Crystal record: CsKLiCrH6 (P3m1)

This crystal was modelled from Rb2LiCrH6 (P-3m1; itself a constructed crystal) by replacing Rb by K, then replacing 50% of the K by Cs in an ordered pattern.

Structure relaxed by PBEsol in the program VASP. Also run on that structure: the hybrid HSE06 (Quantum ESPRESSO).

Computing times, on virtual CPUs of a shared Intel Xeon server
Method | k-points | One run
PBEsol (VASP) | 6×6×6 | not given
r2SCAN (GPAW) | 6×6×6 | 2.5 min on 6 CPUs
SCAN+rVV10 (VASP) | 6×6×6 | not given
HSE06 (Quantum ESPRESSO) | 3×3×3 | not given
CAM-B3LYP (VASP) | 3×3×3 | not given
One run is the wall time to compute the 10-atom cell from scratch, at fixed geometry with those k-points, plus any analysis of its bands, orbitals and charges, which differs between methods. Semilocal runs correct the energies, forces and stresses of CAM-B3LYP (VASP) for a coarse k-mesh, and a single run's time leaves them out.

The HSE06 k-mesh misses a band edge, which was reached by a step of 0.10 eV along the PBEsol bands. Bulk CsKLiCrH6 was computed with parallel spins. At its relaxed geometry under PBEsol, one antiparallel start ends within 15 meV per magnetic atom, so the true order is left open. A review of the runs doubts the band gap from HSE06 (Quantum ESPRESSO) and CAM-B3LYP (VASP), as the step to a band edge, which was taken from another method's bands, may not hold here. A review of the runs doubts the band gap from HSE06 (Quantum ESPRESSO) and CAM-B3LYP (VASP), as the k-points may have missed a band edge, or a crossing of bands.

The crystal is trigonal (P3m1). Its primitive cell in POSCAR format:
CsKLiCrH6
1.0
5.9384 0 0
-2.9692 5.1428 0
0 0 5.003
H Li Cr Cs K
6 1 1 1 1
Direct
0.1334 0.8666 0.726
0.8677 0.1323 0.3012
0.1334 0.2669 0.726
0.8677 0.7354 0.3012
0.7331 0.8666 0.726
0.2646 0.1323 0.3012
0 0 0.012
0 0 0.5144
0.3333 0.6667 0.2112
0.6667 0.3333 0.6809

Method | Band gap (eV) | Formation energy (eV/atom) | Spin moment per atom (μB) | Volume per atom (Å³)
PBEsol | 2.23 | −0.229 | 0.30 | 15.28
HSE06 | 4.97 | n/a | 0.30 | n/a

In PBEsol the valence edge is mainly Cr d; the conduction edge is mainly Cr d. CAM-B3LYP typically makes a semiconductor's gap 2.5 eV too wide. The hybrid CAM-B3LYP in the program VASP disagrees on the band gap, giving 8.13 eV. SCAN+rVV10 in the program VASP disagrees on the formation energy, giving −0.350 eV/atom. PBEsol+DMFT in the program w2dynamics has no result, as its self-consistent loop didn't settle.

At 0 K, PBEsol finds no imaginary vibration at the zone centre. Its PBEsol energy of mixing from K2LiCrH6 and Cs2LiCrH6 in the P-3m1 structure is +6 meV/atom.